Relaxed surfaces of SnFe8 (R-3)

Miller indices refer to the conventional cell with roughly a = 7.3 Å, c = 7.7 Å. A slab's termination, or an adsorbate's site, needn't be the most stable one. Unless it was free, the lattice is the bulk crystal's, which may come from another functional.

A (10-11) slab (24 Fe and 3 Sn atoms, net moment 64.6 μB), relaxed in r2SCAN with the first 11 atoms held:
27
Lattice="4.8643 0 0 -0.4226 4.8459 0 0 0 28.199" pbc="T T F"
Fe 2.149 0.702 11.411
Sn 4.019 4.385 11.964
Fe 1.448 3.221 12.517
Fe 3.56 2.043 13.069
Fe 0.948 1.035 13.61
Fe 2.661 4.727 14.19
Fe 0.09 3.581 14.562
Fe 2.225 2.428 15.142
Fe 4.478 1.42 15.682
Fe 1.726 0.241 16.235
Sn 3.596 3.924 16.788
Sn 4.775 0.081 7.043
Fe 1.883 3.842 7.8
Fe 3.995 2.53 8.297
Fe 1.416 1.521 8.732
Fe 3.54 0.357 9.383
Fe 0.526 4.066 9.729
Fe 2.647 2.883 10.318
Fe 0.044 1.883 10.859
Fe 1.011 2.747 17.347
Fe 3.135 1.581 17.895
Fe 0.522 0.577 18.463
Fe 2.235 4.227 18.97
Fe 4.469 3.1 19.479
Fe 1.861 2.009 19.993
Fe 4.038 0.735 20.416
Fe 1.079 4.547 20.895

A (10-11) slab (48 Fe and 6 Sn atoms, net moment 129.4 μB), relaxed in r2SCAN:
54
Lattice="4.8643 0 0 0.8453 9.6918 0 0 0 28.7518" pbc="T T F"
Sn 0.133 0.153 7.037
Fe 4.549 7.556 7.795
Fe 4.061 2.743 7.874
Fe 2.612 0.694 8.293
Fe 3.199 5.457 8.316
Fe 2.252 8.132 8.717
Fe 1.771 3.433 8.764
Fe 0.925 6.061 9.299
Fe 0.494 1.334 9.389
Fe 4.889 8.817 9.712
Fe 4.428 3.978 9.788
Fe 3.076 1.95 10.317
Fe 3.505 6.797 10.285
Fe 2.73 9.475 10.835
Fe 2.297 4.637 10.877
Fe 0.948 2.64 11.44
Fe 1.373 7.475 11.383
Sn 4.456 0.447 11.957
Sn 4.87 5.312 11.987
Fe 3.514 3.12 12.522
Fe 3.939 7.96 12.503
Fe 2.158 1.106 13.051
Fe 2.572 5.969 13.074
Fe 1.377 3.812 13.635
Fe 1.801 8.645 13.604
Fe 4.904 1.778 14.183
Fe 5.319 6.639 14.203
Fe 4.409 9.282 14.549
Fe 3.979 4.451 14.569
Fe 2.642 2.417 15.117
Fe 3.063 7.276 15.148
Fe 1.447 0.26 15.677
Fe 1.861 5.123 15.701
Fe 0.505 3.109 16.23
Fe 0.925 7.961 16.249
Sn 4.014 0.917 16.765
Sn 4.427 5.782 16.795
Fe 3.071 3.589 17.311
Fe 3.491 8.446 17.369
Fe 1.722 1.592 17.875
Fe 2.134 6.446 17.917
Fe 0.943 4.279 18.435
Fe 1.359 9.124 18.467
Fe 4.456 2.251 18.963
Fe 4.84 7.104 19.04
Fe 3.525 4.895 19.362
Fe 3.094 0.168 19.453
Fe 2.248 2.797 19.988
Fe 2.613 7.789 20.035
Fe 0.82 0.772 20.436
Fe 1.407 5.535 20.459
Fe 4.823 3.486 20.878
Fe 5.179 8.365 20.957
Sn 3.886 6.076 21.714

A (01-12) slab (32 Fe and 4 Sn atoms, net moment 85.8 μB), relaxed in r2SCAN:
36
Lattice="4.8643 0 0 0 7.1718 0 0 0 26.8223" pbc="T T F"
Fe 3.652 6.045 7.302
Fe 1.366 7.101 7.628
Fe 4.024 1.061 7.95
Sn 4.467 3.617 8.186
Fe 1.897 2.292 8.255
Fe 2.167 4.81 8.9
Fe 0.023 6.01 9.341
Fe 2.629 7.149 9.604
Fe 0.531 1.26 9.956
Fe 3.125 2.378 10.372
Fe 0.908 3.605 10.676
Fe 3.55 4.697 11.022
Fe 1.441 5.927 11.436
Sn 4.023 0.004 11.802
Fe 1.737 1.242 12.161
Fe 4.48 2.488 12.528
Fe 2.209 3.581 12.8
Fe 0.087 4.829 13.158
Fe 2.665 5.929 13.665
Fe 0.542 0.005 14.023
Fe 3.135 1.098 14.294
Fe 1.014 2.344 14.661
Sn 3.592 3.581 15.02
Fe 1.31 4.83 15.386
Fe 4.065 6.06 15.8
Fe 1.843 7.153 16.146
Fe 4.49 1.208 16.45
Fe 2.22 2.326 16.867
Fe 0.122 3.609 17.219
Fe 2.728 4.748 17.481
Fe 0.584 5.947 17.922
Fe 0.854 1.294 18.567
Sn 3.148 7.141 18.637
Fe 3.592 2.525 18.873
Fe 1.385 3.657 19.194
Fe 3.963 4.713 19.521

A (2-1-13) slab (40 Fe and 5 Sn atoms, net moment 107.9 μB), relaxed in r2SCAN:
45
Lattice="4.8643 0 0 -0.4226 11.2406 0 0 0 22.7543" pbc="T T F"
Sn 3.606 6.282 6.861
Fe 0.112 0.123 7.199
Fe 1.748 9.997 7.175
Fe 0.532 2.546 7.345
Fe 3.161 3.667 7.332
Fe 1.055 4.988 7.317
Fe 1.297 7.566 7.307
Fe 4.045 8.9 7.324
Fe 2.684 1.256 7.383
Fe 4.541 4.451 9.213
Fe 1.298 0.69 9.335
Fe 4.051 1.987 9.337
Fe 1.805 3.126 9.269
Fe 2.28 5.645 9.317
Fe 0.06 6.903 9.283
Fe 2.711 8.064 9.26
Fe 0.595 9.37 9.292
Sn 3.165 10.647 9.341
Fe 0.889 5.07 11.341
Fe 3.633 6.372 11.342
Fe 1.375 7.508 11.289
Fe 4.115 8.803 11.285
Fe 2.715 1.189 11.412
Fe 0.594 2.492 11.413
Sn 3.174 3.781 11.377
Fe 0.108 0.053 11.466
Fe 1.81 9.999 11.469
Fe 4.068 1.917 13.438
Fe 2.297 5.574 13.417
Fe 0.185 6.871 13.42
Sn 2.76 8.155 13.414
Fe 1.423 0.659 13.471
Fe 1.806 3.11 13.541
Fe 4.543 4.435 13.485
Fe 0.466 9.432 13.462
Fe 3.214 10.738 13.494
Fe 0.429 2.573 15.437
Fe 3.186 3.894 15.422
Fe 0.951 5.015 15.41
Fe 3.663 6.305 15.372
Fe 1.88 9.902 15.43
Fe -0.236 11.236 15.447
Fe 1.371 7.438 15.555
Fe 4.177 8.805 15.579
Sn 2.741 1.279 15.893

A (10-10) slab (40 Fe and 5 Sn atoms, net moment 108.5 μB), relaxed in r2SCAN:
45
Lattice="7.1718 0 0 0 7.6583 0 0 0 22.7163" pbc="T T F"
Sn 0.011 5.096 6.823
Fe 4.849 6.737 7.147
Fe 2.324 0.931 7.176
Fe 0.006 0.06 7.318
Fe 7.141 2.481 7.323
Fe 2.344 3.452 7.302
Fe 4.682 4.158 7.319
Fe 2.477 6.025 7.341
Fe 4.799 1.643 7.354
Fe 1.25 1.671 9.231
Fe 5.939 3.427 9.217
Fe 6.067 0.869 9.313
Fe 3.571 2.6 9.292
Fe 1.189 4.252 9.302
Fe 3.581 5.056 9.292
Fe 5.965 5.958 9.286
Fe 1.118 6.772 9.284
Sn 3.596 7.656 9.319
Fe 2.473 3.448 11.345
Fe 4.833 4.213 11.284
Fe 0 5.173 11.32
Fe 2.34 6.004 11.283
Fe 2.339 0.892 11.432
Fe 4.699 1.657 11.372
Sn 0 2.553 11.358
Fe 4.832 6.76 11.433
Fe 0 7.591 11.396
Fe 3.591 0.05 13.424
Fe 5.983 0.853 13.415
Fe 3.601 2.505 13.424
Fe 1.105 4.237 13.404
Sn 3.576 5.108 13.398
Fe 6.054 5.992 13.432
Fe 1.207 6.806 13.43
Fe 1.232 1.678 13.5
Fe 5.922 3.435 13.486
Fe 2.49 0.947 15.398
Fe 4.828 1.654 15.415
Fe 0.03 2.625 15.394
Fe 2.372 3.462 15.362
Fe 7.166 5.046 15.398
Fe 4.695 6.739 15.375
Fe 4.848 4.175 15.54
Fe 2.322 6.026 15.57
Sn 7.161 0.009 15.893

A (02-21) slab (32 Fe and 4 Sn atoms, net moment 87.1 μB), relaxed in r2SCAN:
36
Lattice="6.5735 0 0 -2.6613 6.0107 0 0 0 25.3539" pbc="T T F"
Fe 2.647 3.891 7.302
Fe -2.195 5.606 7.513
Fe 2.636 1.118 7.881
Sn 0.035 4.247 8.035
Fe 4.498 2.633 8.14
Fe 2.054 5.912 8.712
Fe 0.072 1.52 8.938
Fe 2.009 2.985 9.37
Fe 3.995 4.515 9.594
Fe 2 0.16 9.985
Fe 3.922 1.725 10.291
Fe -0.628 3.259 10.621
Fe 1.257 4.803 10.897
Sn 5.963 0.408 11.248
Fe 1.41 2.037 11.588
Fe 3.334 3.596 11.81
Fe -1.246 5.087 12.222
Fe 3.346 0.621 12.466
Fe 5.263 2.333 12.888
Fe 0.62 3.877 13.131
Fe 2.614 5.368 13.544
Fe 0.626 0.917 13.766
Sn 2.647 2.546 14.106
Fe 4.691 4.162 14.457
Fe 0.003 5.705 14.733
Fe 4.688 1.229 15.063
Fe 0.036 2.793 15.369
Fe 1.953 4.45 15.76
Fe -2.634 5.98 15.984
Fe 1.963 1.433 16.416
Fe 3.894 3.052 16.642
Fe 4.112 0.32 17.214
Sn -0.66 4.717 17.319
Fe -0.6 1.835 17.473
Fe 1.569 3.358 17.841
Fe 3.301 5.073 18.052

A (11-23) slab (40 Fe and 5 Sn atoms, net moment 109.1 μB), relaxed in r2SCAN with the first 18 atoms held:
45
Lattice="4.8643 0 0 0.4226 11.2406 0 0 0 25.2729" pbc="T T F"
Fe 3.083 0.752 10.607
Fe 4.901 4.637 10.614
Fe 2.648 5.618 11.202
Fe 0.948 1.842 11.299
Sn 4.442 9.35 11.251
Fe 3.56 2.823 11.888
Fe 0.513 6.708 11.894
Fe 2.149 10.422 11.966
Fe 1.448 3.902 12.615
Fe 4.478 0.26 12.693
Fe 3.083 7.616 12.687
Fe 2.225 1.241 13.282
Sn 4.019 4.973 13.33
Fe 0.948 8.705 13.379
Fe 0.09 2.331 13.974
Fe 1.726 6.045 14.045
Fe 3.56 9.686 13.967
Fe 1.448 10.766 14.695
Fe 1.911 10.437 7.289
Fe 4.037 0.093 7.878
Fe 2.784 7.9 7.939
Fe 1.897 1.281 8.539
Fe 0.517 8.855 8.531
Fe 3.602 5.273 8.644
Sn 4.437 2.576 8.912
Fe 1.328 6.251 9.159
Fe 3.078 9.919 9.165
Fe 0.942 11.067 9.838
Fe 2.138 3.577 9.879
Fe 3.999 7.197 9.858
Fe 1.856 8.257 10.562
Fe 2.652 3.247 14.747
Fe 4.484 7.124 14.771
Fe 2.224 8.061 15.339
Fe 0.523 4.383 15.458
Sn 3.654 0.554 15.642
Fe 3.094 5.41 16.013
Fe 4.921 9.165 15.998
Fe 1.31 1.746 16.065
Fe 2.484 9.926 16.705
Fe 4.024 2.911 16.764
Fe 0.975 6.478 16.77
Fe 1.741 3.879 17.366
Sn 3.487 7.559 17.665
Fe 4.281 4.908 17.967

A (0001) slab (80 Fe and 10 Sn atoms, net moment 216 μB), relaxed in r2SCAN:
90
Lattice="7.1718 0 0 0 12.4219 0 0 0 27.0438" pbc="T T F"
Sn 0.001 0.007 7.039
Fe 0.025 4.188 7.439
Fe 3.553 10.307 7.416
Fe 5.959 2.145 8.115
Fe 5.865 6.197 8.147
Fe 5.93 10.305 8.096
Fe 2.456 12.416 8.115
Fe 2.433 4.21 8.158
Fe 2.456 8.181 8.15
Fe 1.051 2.07 8.812
Fe 1.269 10.483 8.794
Fe 4.885 12.297 8.824
Fe 1.185 6.065 8.907
Fe 4.648 8.332 8.942
Fe 4.886 4.232 8.951
Sn 3.583 2.056 9.468
Sn 0.009 8.295 9.452
Fe 3.571 6.208 9.632
Fe 0.013 0.002 9.737
Fe 0.013 4.131 9.725
Fe 3.573 10.363 9.699
Fe 6.024 2.068 10.585
Fe 2.381 4.178 10.593
Fe 5.946 6.184 10.593
Fe 2.43 8.273 10.582
Fe 5.952 10.391 10.569
Fe 2.37 12.382 10.57
Fe 1.12 10.342 11.338
Fe 4.812 0.066 11.351
Fe 1.241 2.014 11.355
Fe 4.71 4.137 11.396
Fe 1.228 6.278 11.381
Fe 4.82 8.217 11.386
Fe 7.169 0 12.16
Fe 3.584 2.065 12.245
Fe 3.588 6.209 12.161
Fe 0.002 8.286 12.245
Sn 0.006 4.14 12.292
Sn 3.58 10.353 12.275
Fe 2.341 0.085 13.119
Fe 5.924 1.989 13.136
Fe 2.491 4.137 13.149
Fe 2.341 8.199 13.13
Fe 6.068 10.347 13.121
Fe 5.935 6.297 13.15
Fe 4.681 0.003 13.895
Fe 1.248 2.151 13.908
Fe 4.831 4.055 13.925
Fe 1.104 6.215 13.923
Fe 4.83 8.364 13.914
Fe 1.236 10.266 13.894
Sn 7.166 0 14.752
Fe 3.588 2.075 14.799
Sn 3.592 6.209 14.769
Fe 7.17 8.276 14.799
Fe 0.003 4.141 14.884
Fe 3.584 10.354 14.883
Fe 2.461 0.003 15.648
Fe 5.931 2.127 15.689
Fe 2.359 4.074 15.693
Fe 6.052 6.22 15.706
Fe 2.352 8.345 15.658
Fe 5.944 10.285 15.662
Fe 1.148 2.073 16.459
Fe 4.802 4.18 16.474
Fe 1.22 6.171 16.475
Fe 4.742 8.29 16.462
Fe 1.225 10.378 16.451
Fe 4.791 12.385 16.451
Fe 7.159 0.01 17.319
Fe 7.159 4.138 17.307
Fe 3.599 6.199 17.345
Fe 3.601 10.355 17.412
Sn 3.589 2.085 17.576
Sn 7.163 8.267 17.592
Fe 2.524 8.23 18.102
Fe 5.987 10.497 18.137
Fe 2.286 12.33 18.093
Fe 6.12 2.07 18.232
Fe 2.286 4.266 18.219
Fe 5.903 6.08 18.249
Fe 1.213 1.995 18.929
Fe 4.716 4.147 18.929
Fe 1.241 6.257 18.948
Fe 4.716 8.381 18.893
Fe 1.307 10.366 18.897
Fe 4.739 12.353 18.886
Fe 3.619 6.255 19.628
Fe 7.146 12.374 19.605
Sn -0.001 4.134 20.005

A (12-32) slab (48 Fe and 6 Sn atoms, net moment 131 μB), relaxed in r2SCAN with the first 20 atoms held:
54
Lattice="6.5735 0 0 -0.6255 8.6432 0 0 0 26.0816" pbc="T T F"
Fe 5.283 4.958 10.936
Fe 1.404 3.611 11.143
Fe 3.911 2.277 11.389
Fe 0.066 0.946 11.618
Sn 2.036 8.36 11.779
Fe 4.631 7.131 11.939
Fe 0.786 5.8 12.168
Fe 3.294 4.466 12.415
Fe 5.988 3.119 12.621
Fe 1.996 1.982 12.938
Fe 4.69 0.635 13.144
Fe -0.001 7.945 13.39
Fe 2.727 6.614 13.619
Sn 5.323 5.385 13.78
Fe 1.344 4.156 13.94
Fe 4.072 2.824 14.17
Fe 0.007 1.491 14.416
Fe 2.701 0.144 14.622
Fe 4.657 7.65 14.939
Fe 0.778 6.303 15.145
Fe 2.048 0.719 7.287
Sn 2.646 5.606 7.531
Fe 3.969 8.158 7.498
Fe 0.071 6.906 7.747
Fe 5.21 4.646 8.019
Fe 1.603 3.106 8.193
Fe 3.851 1.702 8.44
Fe 0.03 0.398 8.646
Fe 2.026 7.847 8.971
Fe 4.638 6.593 9.171
Fe 0.652 5.229 9.374
Fe 3.391 3.95 9.603
Sn 5.957 2.706 9.695
Fe 1.954 1.465 9.951
Fe 4.686 0.147 10.186
Fe 0.005 7.425 10.436
Fe 2.698 6.077 10.645
Fe 3.284 4.993 15.356
Fe 6.02 3.625 15.591
Sn 2.032 2.389 15.759
Fe 4.637 1.135 15.987
Fe 0.13 8.475 16.191
Fe 2.713 7.174 16.428
Fe 5.334 5.866 16.631
Fe 1.371 4.66 16.911
Fe 4.038 3.391 17.105
Fe -0.013 1.956 17.403
Fe 2.745 0.617 17.627
Fe 0.743 6.794 17.829
Fe 3.368 5.497 18.083
Sn 4.736 8.065 18.093
Fe 5.991 4.18 18.261
Fe 2.08 2.984 18.529
Fe 4.555 1.894 18.778

A (11-26) slab (72 Fe and 9 Sn atoms, net moment 195.3 μB), relaxed in r2SCAN:
81
Lattice="8.6658 0 0 2.7304 10.9122 0 0 0 26.2147" pbc="T T F"
Fe 8.21 2.102 7.408
Fe 1.74 3.327 7.382
Sn 5.758 3.176 8.015
Fe 3.522 1.883 8.432
Fe 1.53 5.608 8.437
Fe 1.249 0.847 8.459
Fe 8.127 4.376 8.471
Fe 8.358 9.128 8.49
Fe 10.469 10.568 8.453
Sn 5.932 10.137 9.15
Fe 3.441 4.049 9.417
Fe 5.459 0.603 9.518
Fe 7.938 6.696 9.528
Fe 1.193 3.012 9.551
Fe 5.778 5.412 9.614
Fe 10.034 7.968 9.556
Fe 3.529 9.16 9.553
Fe 7.618 1.805 9.661
Sn 3.325 6.483 10.418
Fe 5.58 7.762 10.628
Fe 0.701 0.317 10.745
Fe 5.159 2.785 10.721
Fe 7.336 4.061 10.736
Fe 9.612 5.216 10.73
Fe 9.885 10.134 10.675
Fe 2.919 1.585 10.77
Fe 7.711 8.892 10.765
Fe 7.195 6.304 11.796
Fe 4.603 0.237 11.874
Fe 2.79 3.858 11.891
Fe 4.972 4.999 11.933
Fe 9.426 7.396 11.869
Fe 2.946 8.722 11.931
Fe 5.19 9.883 11.894
Fe 6.794 1.368 11.966
Sn 9.13 2.602 11.985
Fe 4.632 7.334 13.002
Fe 0.054 0.006 13.134
Fe 4.401 2.412 13.137
Fe 6.653 3.536 13.083
Fe 8.897 4.922 13.132
Fe 2.483 6.046 13.078
Fe 6.831 8.452 13.081
Sn 9.14 9.685 13.107
Fe 2.252 1.124 13.213
Sn 6.42 5.856 14.23
Fe 8.756 7.09 14.249
Fe 6.124 1.062 14.346
Fe 1.913 3.459 14.282
Fe 4.094 4.6 14.324
Fe 2.281 8.221 14.341
Fe 4.424 9.487 14.321
Fe 6.669 10.649 14.283
Fe 8.355 2.154 14.419
Fe 3.966 6.873 15.445
Fe 10.57 10.478 15.45
Fe 5.938 3.242 15.485
Fe 8.214 4.397 15.479
Fe 1.725 5.673 15.494
Fe 6.183 8.141 15.47
Fe 8.395 9.236 15.54
Fe 1.305 0.696 15.586
Sn 3.559 1.975 15.796
Fe 1.107 3.046 16.601
Fe 7.932 6.653 16.554
Fe 5.516 0.49 16.659
Fe 7.612 1.762 16.687
Fe 5.692 5.446 16.664
Fe 10.091 7.855 16.696
Fe 6.086 10.21 16.662
Fe 3.443 4.409 16.798
Sn 3.682 9.233 17.065
Fe 7.424 4.082 17.744
Fe 9.923 10.242 17.725
Fe 5.354 2.85 17.777
Fe 3.363 6.575 17.783
Fe 5.635 7.611 17.755
Fe 7.812 8.802 17.762
Sn 9.792 5.282 18.2
Fe 5.144 5.131 18.833
Fe 7.34 6.357 18.807

A (22-43) slab (56 Fe and 7 Sn atoms, net moment 154.4 μB), relaxed in r2SCAN:
63
Lattice="6.5735 0 0 2.6613 11.7897 0 0 0 23.2022" pbc="T T F"
Sn 5.343 10.525 6.959
Fe 2.86 4.923 7.203
Fe 6.362 6.428 7.218
Fe 4.298 7.965 7.214
Fe 5.401 3.98 7.304
Fe 7.902 9.485 7.26
Fe 3.999 1.32 7.362
Fe 1.357 2.622 7.371
Fe 2.768 11.772 7.385
Sn 2.052 7.196 8.458
Fe 6.001 1.933 8.644
Fe 7.395 4.65 8.594
Fe 4.591 5.965 8.617
Fe 2.034 0.699 8.735
Fe 3.321 3.22 8.669
Fe 6.08 8.472 8.68
Fe 3.334 9.796 8.681
Fe 7.326 11.199 8.722
Fe 4.084 1.364 10.137
Fe 1.355 2.724 10.13
Fe 4.047 7.886 10.148
Fe 5.373 10.425 10.074
Fe 2.67 11.783 10.116
Sn 5.35 3.973 10.178
Fe 2.717 5.215 10.197
Fe 6.621 6.545 10.169
Fe 7.972 9.223 10.152
Fe 2.079 7.16 11.511
Fe 5.934 8.492 11.524
Fe 3.439 9.865 11.532
Fe 7.277 11.219 11.537
Sn 2.036 0.676 11.601
Fe 6.03 1.922 11.665
Fe 3.294 3.276 11.67
Fe 7.372 4.649 11.678
Fe 4.654 5.981 11.691
Fe 5.335 3.918 13.05
Fe 6.685 6.596 13.033
Fe 4.016 7.926 13.005
Sn 7.956 9.168 13.024
Fe 4.063 1.358 13.086
Fe 1.36 2.715 13.128
Fe 2.686 5.255 13.054
Fe 5.378 10.417 13.072
Fe 9.223 11.777 13.065
Fe 2.038 0.652 14.467
Fe 5.981 1.942 14.48
Fe 3.399 3.345 14.521
Fe 7.226 4.669 14.522
Fe 3.412 9.921 14.533
Fe 2.142 7.176 14.585
Fe 5.911 8.491 14.609
Fe 7.305 11.208 14.558
Sn 4.681 5.945 14.744
Fe 0.073 0.031 15.841
Fe 3.965 1.369 15.817
Fe 5.376 10.519 15.832
Fe 5.404 3.656 15.943
Fe 7.905 9.161 15.898
Fe 2.435 5.176 15.988
Fe 6.944 6.713 15.984
Fe 3.873 8.218 16
Sn 1.39 2.615 16.243

A (21-31) slab (40 Fe and 5 Sn atoms, net moment 109.5 μB), relaxed in r2SCAN with the first 17 atoms held:
45
Lattice="4.8643 0 0 -1.2679 10.4152 0 0 0 25.1669" pbc="T T F"
Fe 3.56 4.557 10.683
Sn 4.442 1.826 10.863
Fe -0.809 9.509 11.043
Fe 0.09 6.611 11.294
Fe 0.948 3.913 11.629
Fe 1.87 1.051 11.892
Fe 1.303 8.721 12.079
Fe 2.225 5.858 12.342
Fe 3.083 3.16 12.677
Fe 3.982 0.262 12.928
Sn 3.596 7.946 13.108
Fe -0.386 5.215 13.288
Fe 0.513 2.317 13.538
Fe 0.103 10.034 13.873
Fe 1.025 7.171 14.136
Fe 1.726 4.426 14.323
Fe 2.648 1.563 14.586
Fe 1.232 1.842 7.262
Fe 0.907 9.652 7.555
Fe 1.659 7.027 7.764
Fe 2.548 3.872 7.983
Fe 3.516 1.295 8.15
Sn 4.057 6.071 8.303
Fe 3.136 8.904 8.411
Fe 0.063 3.416 8.762
Fe 0.914 0.482 9.089
Fe 0.481 8.183 9.424
Fe 1.44 5.375 9.637
Fe 2.142 2.57 9.86
Fe 1.81 10.147 10.105
Fe 2.699 7.427 10.389
Fe 2.221 9.269 14.934
Fe 3.129 6.383 15.166
Sn 4.03 3.643 15.34
Fe 0.023 0.914 15.562
Fe -0.363 8.465 15.799
Fe 0.512 5.75 16.108
Fe 1.487 2.852 16.399
Fe 2.122 0.157 16.573
Fe 1.771 7.686 16.814
Fe 2.625 5.008 17.164
Fe 3.626 2.038 17.415
Fe -0.774 7.013 17.674
Sn 3.214 9.787 17.76
Fe 0.082 4.309 17.923

A (3-2-12) slab (48 Fe and 6 Sn atoms, net moment 130.3 μB), relaxed in r2SCAN with the first 20 atoms held:
54
Lattice="6.5735 0 0 0.6255 8.6432 0 0 0 26.0649" pbc="T T F"
Fe 2.037 7.6 10.92
Sn 6.574 5.951 11.143
Fe 4.537 4.302 11.366
Fe 2.622 2.756 11.676
Fe 0.632 1.202 11.779
Fe 5.882 8.314 12.066
Fe 3.978 6.563 12.221
Fe 2.029 5.032 12.508
Fe 6.613 3.478 12.61
Fe 4.698 1.932 12.921
Sn 2.661 0.283 13.144
Fe 1.25 7.277 13.367
Fe 5.908 5.731 13.678
Fe 3.919 4.177 13.78
Fe 1.97 2.647 14.068
Fe 0.066 0.895 14.222
Fe 5.316 8.008 14.51
Fe 3.327 6.453 14.612
Fe 1.411 4.908 14.922
Sn 5.948 3.259 15.145
Sn 0.661 8.629 7.053
Fe 5.156 6.918 7.536
Fe 3.24 5.459 7.758
Fe 1.057 3.986 7.903
Fe 5.865 2.31 8.167
Fe 4.054 0.492 8.302
Fe 2.697 7.706 8.49
Fe 0.722 6.26 8.629
Sn 3.297 2.951 8.92
Fe 5.339 4.653 8.947
Fe 1.258 1.324 9.289
Fe 6.558 8.424 9.685
Fe 4.534 6.872 9.832
Fe 2.606 5.307 10.055
Fe 0.689 3.578 10.22
Fe 5.285 2.072 10.495
Fe 3.305 0.526 10.602
Fe 3.916 1.605 15.375
Fe 1.996 0.059 15.667
Fe 0.667 7.145 15.793
Fe 5.264 5.624 16.057
Fe 3.334 3.9 16.22
Fe 1.407 2.344 16.476
Fe 5.938 0.772 16.709
Fe 4.66 7.845 16.89
Fe 0.59 4.571 17.381
Sn 2.646 6.227 17.417
Fe 5.212 2.987 17.605
Fe 3.356 1.438 17.781
Fe 1.368 0.077 17.953
Fe 6.591 7.059 18.089
Fe 4.915 5.189 18.383
Fe 2.746 3.672 18.526
Fe 0.729 2.282 18.711

A (3-1-21) slab (40 Fe and 5 Sn atoms, net moment 108.6 μB), relaxed in r2SCAN:
45
Lattice="4.8643 0 0 1.2679 10.4152 0 0 0 25.1747" pbc="T T F"
Fe 3.017 4.303 7.409
Fe 3.033 0.408 7.555
Fe 4.613 2.343 7.716
Fe 4.379 6.315 7.744
Sn 5.865 8.58 7.756
Fe 0.785 4.42 8.525
Fe 0.86 0.339 8.692
Fe 2.303 2.393 8.939
Fe 2.165 6.456 8.855
Fe 3.442 8.65 9.244
Fe 3.463 4.557 9.693
Fe 3.491 0.276 9.83
Fe 4.825 6.641 10.012
Sn 4.882 2.462 10.376
Fe 1.325 8.719 10.561
Fe 1.333 4.669 10.935
Fe 1.374 0.366 11.105
Fe 2.71 6.711 11.3
Fe 2.571 2.546 11.639
Fe 3.943 8.846 11.746
Fe 3.908 4.582 12.142
Fe 3.99 0.497 12.237
Sn 5.287 6.764 12.587
Fe 0.452 2.616 12.938
Fe 1.802 8.946 13.033
Fe 1.766 4.682 13.429
Fe 1.871 0.567 13.535
Fe 3 6.817 13.874
Fe 3.068 2.747 14.069
Fe 4.377 8.859 14.24
Fe 4.385 4.809 14.614
Sn 4.424 0.651 14.799
Fe 0.885 6.887 15.163
Fe 0.95 2.837 15.345
Fe 2.247 8.971 15.481
Fe 2.268 4.878 15.93
Fe 2.139 0.72 16.236
Fe 3.545 7.072 16.32
Fe 3.582 2.774 16.483
Fe 4.924 9.108 16.65
Sn 4.709 4.948 17.419
Fe 1.331 7.213 17.431
Fe 4.693 0.77 17.459
Fe 1.409 2.705 17.62
Fe 2.693 9.225 17.766
